Relaxed structures from a DFT study of Al (Fm-3m); in tension along [111]

They can include metastable forms, forms that only their symmetry keeps from distorting, and reference structures, such as a clean host or a free molecule. Many lattices were held, and may come from another functional.

The crystal (Al), relaxed in r2SCAN with its tensile strain held at 1% and its other strains free:
{"group": "R-3m", "cell": {"a": 2.812, "c": 6.977}, "sites": [["Al", "3a", 0, 0, 0]]}

The crystal (Al), relaxed in r2SCAN with its tensile strain held at 2.5% and its other strains free:
{"group": "R-3m", "cell": {"a": 2.802, "c": 7.08}, "sites": [["Al", "3a", 0, 0, 0]]}

The crystal (Al), relaxed in r2SCAN with its tensile strain held at 5% and its other strains free:
{"group": "R-3m", "cell": {"a": 2.787, "c": 7.253}, "sites": [["Al", "3a", 0, 0, 0]]}

The crystal (Al), relaxed in r2SCAN with its tensile strain held at 7.5% and its other strains free:
{"group": "R-3m", "cell": {"a": 2.775, "c": 7.426}, "sites": [["Al", "3a", 0, 0, 0]]}

The crystal (Al), relaxed in r2SCAN with its tensile strain held at 10% and its other strains free:
{"group": "R-3m", "cell": {"a": 2.764, "c": 7.598}, "sites": [["Al", "3a", 0, 0, 0]]}

The crystal (Al), relaxed in r2SCAN with its tensile strain held at 12.5% and its other strains free:
{"group": "R-3m", "cell": {"a": 2.756, "c": 7.771}, "sites": [["Al", "3a", 0, 0, 0]]}

The crystal (Al), relaxed in r2SCAN with its tensile strain held at 15% and its other strains free:
{"group": "R-3m", "cell": {"a": 2.749, "c": 7.944}, "sites": [["Al", "3a", 0, 0, 0]]}

The crystal (Al), relaxed in r2SCAN with its tensile strain held at 17.5% and its other strains free:
{"group": "R-3m", "cell": {"a": 2.743, "c": 8.116}, "sites": [["Al", "3a", 0, 0, 0]]}

The crystal (Al), relaxed in r2SCAN with its tensile strain held at 20% and its other strains free:
{"group": "R-3m", "cell": {"a": 2.737, "c": 8.289}, "sites": [["Al", "3a", 0, 0, 0]]}

The crystal (Al), relaxed in r2SCAN with its tensile strain held at 25% and its other strains free:
{"group": "R-3m", "cell": {"a": 2.727, "c": 8.635}, "sites": [["Al", "3a", 0, 0, 0]]}

The crystal (Al), relaxed in r2SCAN with its tensile strain held at 27.5% and its other strains free:
{"group": "R-3m", "cell": {"a": 2.724, "c": 8.807}, "sites": [["Al", "3a", 0, 0, 0]]}

The crystal (Al), relaxed in r2SCAN with its tensile strain held at 30% and its other strains free:
{"group": "R-3m", "cell": {"a": 2.72, "c": 8.98}, "sites": [["Al", "3a", 0, 0, 0]]}

The crystal (Al), relaxed in r2SCAN with its tensile strain held at 22.5% and its other strains free:
{"group": "R-3m", "cell": {"a": 2.732, "c": 8.462}, "sites": [["Al", "3a", 0, 0, 0]]}

The crystal (Al), relaxed in PBEsol with its tensile strain held at 1% and its other strains free:
{"group": "R-3m", "cell": {"a": 2.831, "c": 7.025}, "sites": [["Al", "3a", 0, 0, 0]]}

The crystal (Al), relaxed in PBEsol with its tensile strain held at 2.5% and its other strains free:
{"group": "R-3m", "cell": {"a": 2.82, "c": 7.13}, "sites": [["Al", "3a", 0, 0, 0]]}

The crystal (Al), relaxed in PBEsol with its tensile strain held at 5% and its other strains free:
{"group": "R-3m", "cell": {"a": 2.803, "c": 7.303}, "sites": [["Al", "3a", 0, 0, 0]]}

The crystal (Al), relaxed in PBEsol with its tensile strain held at 7.5% and its other strains free:
{"group": "R-3m", "cell": {"a": 2.789, "c": 7.477}, "sites": [["Al", "3a", 0, 0, 0]]}

The crystal (Al), relaxed in PBEsol with its tensile strain held at 10% and its other strains free:
{"group": "R-3m", "cell": {"a": 2.778, "c": 7.651}, "sites": [["Al", "3a", 0, 0, 0]]}

The crystal (Al), relaxed in PBEsol with its tensile strain held at 12.5% and its other strains free:
{"group": "R-3m", "cell": {"a": 2.769, "c": 7.825}, "sites": [["Al", "3a", 0, 0, 0]]}

The crystal (Al), relaxed in PBEsol with its tensile strain held at 15% and its other strains free:
{"group": "R-3m", "cell": {"a": 2.761, "c": 7.999}, "sites": [["Al", "3a", 0, 0, 0]]}

The crystal (Al), relaxed in PBEsol with its tensile strain held at 17.5% and its other strains free:
{"group": "R-3m", "cell": {"a": 2.754, "c": 8.173}, "sites": [["Al", "3a", 0, 0, 0]]}

The crystal (Al), relaxed in PBEsol with its tensile strain held at 20% and its other strains free:
{"group": "R-3m", "cell": {"a": 2.748, "c": 8.347}, "sites": [["Al", "3a", 0, 0, 0]]}

The crystal (Al), relaxed in PBEsol with its tensile strain held at 22.5% and its other strains free:
{"group": "R-3m", "cell": {"a": 2.742, "c": 8.521}, "sites": [["Al", "3a", 0, 0, 0]]}

The crystal (Al), relaxed in PBEsol with its tensile strain held at 25% and its other strains free:
{"group": "R-3m", "cell": {"a": 2.738, "c": 8.695}, "sites": [["Al", "3a", 0, 0, 0]]}

The crystal (Al), relaxed in PBEsol with its tensile strain held at 27.5% and its other strains free:
{"group": "R-3m", "cell": {"a": 2.734, "c": 8.868}, "sites": [["Al", "3a", 0, 0, 0]]}

The crystal (Al), relaxed in PBEsol with its tensile strain held at 32.5% and its other strains free:
{"group": "R-3m", "cell": {"a": 2.727, "c": 9.216}, "sites": [["Al", "3a", 0, 0, 0]]}

The crystal (Al), relaxed in PBEsol with its tensile strain held at 35% and its other strains free:
{"group": "R-3m", "cell": {"a": 2.725, "c": 9.39}, "sites": [["Al", "3a", 0, 0, 0]]}

The crystal (Al), relaxed in PBEsol with its tensile strain held at 37.5% and its other strains free:
{"group": "R-3m", "cell": {"a": 2.722, "c": 9.564}, "sites": [["Al", "3a", 0, 0, 0]]}

The crystal (Al), relaxed in PBEsol with its tensile strain held at 30% and its other strains free:
{"group": "R-3m", "cell": {"a": 2.731, "c": 9.042}, "sites": [["Al", "3a", 0, 0, 0]]}

The crystal (Al), relaxed in RPBE with its tensile strain held at 1% and its other strains free:
{"group": "R-3m", "cell": {"a": 2.864, "c": 7.106}, "sites": [["Al", "3a", 0, 0, 0]]}

The crystal (Al), relaxed in RPBE with its tensile strain held at 2.5% and its other strains free:
{"group": "R-3m", "cell": {"a": 2.852, "c": 7.212}, "sites": [["Al", "3a", 0, 0, 0]]}

The crystal (Al), relaxed in RPBE with its tensile strain held at 5% and its other strains free:
{"group": "R-3m", "cell": {"a": 2.835, "c": 7.388}, "sites": [["Al", "3a", 0, 0, 0]]}

The crystal (Al), relaxed in RPBE with its tensile strain held at 7.5% and its other strains free:
{"group": "R-3m", "cell": {"a": 2.82, "c": 7.563}, "sites": [["Al", "3a", 0, 0, 0]]}

The crystal (Al), relaxed in RPBE with its tensile strain held at 10% and its other strains free:
{"group": "R-3m", "cell": {"a": 2.808, "c": 7.739}, "sites": [["Al", "3a", 0, 0, 0]]}

The crystal (Al), relaxed in RPBE with its tensile strain held at 12.5% and its other strains free:
{"group": "R-3m", "cell": {"a": 2.798, "c": 7.915}, "sites": [["Al", "3a", 0, 0, 0]]}

The crystal (Al), relaxed in RPBE with its tensile strain held at 15% and its other strains free:
{"group": "R-3m", "cell": {"a": 2.79, "c": 8.091}, "sites": [["Al", "3a", 0, 0, 0]]}

The crystal (Al), relaxed in RPBE with its tensile strain held at 17.5% and its other strains free:
{"group": "R-3m", "cell": {"a": 2.783, "c": 8.267}, "sites": [["Al", "3a", 0, 0, 0]]}

The crystal (Al), relaxed in RPBE with its tensile strain held at 20% and its other strains free:
{"group": "R-3m", "cell": {"a": 2.777, "c": 8.443}, "sites": [["Al", "3a", 0, 0, 0]]}

The crystal (Al), relaxed in RPBE with its tensile strain held at 22.5% and its other strains free:
{"group": "R-3m", "cell": {"a": 2.771, "c": 8.619}, "sites": [["Al", "3a", 0, 0, 0]]}

The crystal (Al), relaxed in RPBE with its tensile strain held at 25% and its other strains free:
{"group": "R-3m", "cell": {"a": 2.768, "c": 8.795}, "sites": [["Al", "3a", 0, 0, 0]]}

The crystal (Al), relaxed in RPBE with its tensile strain held at 27.5% and its other strains free:
{"group": "R-3m", "cell": {"a": 2.763, "c": 8.971}, "sites": [["Al", "3a", 0, 0, 0]]}

The crystal (Al), relaxed in RPBE with its tensile strain held at 32.5% and its other strains free:
{"group": "R-3m", "cell": {"a": 2.756, "c": 9.322}, "sites": [["Al", "3a", 0, 0, 0]]}

The crystal (Al), relaxed in RPBE with its tensile strain held at 35% and its other strains free:
{"group": "R-3m", "cell": {"a": 2.753, "c": 9.498}, "sites": [["Al", "3a", 0, 0, 0]]}

The crystal (Al), relaxed in RPBE with its tensile strain held at 37.5% and its other strains free:
{"group": "R-3m", "cell": {"a": 2.751, "c": 9.674}, "sites": [["Al", "3a", 0, 0, 0]]}

The crystal (Al), relaxed in RPBE with its tensile strain held at 30% and its other strains free:
{"group": "R-3m", "cell": {"a": 2.759, "c": 9.146}, "sites": [["Al", "3a", 0, 0, 0]]}
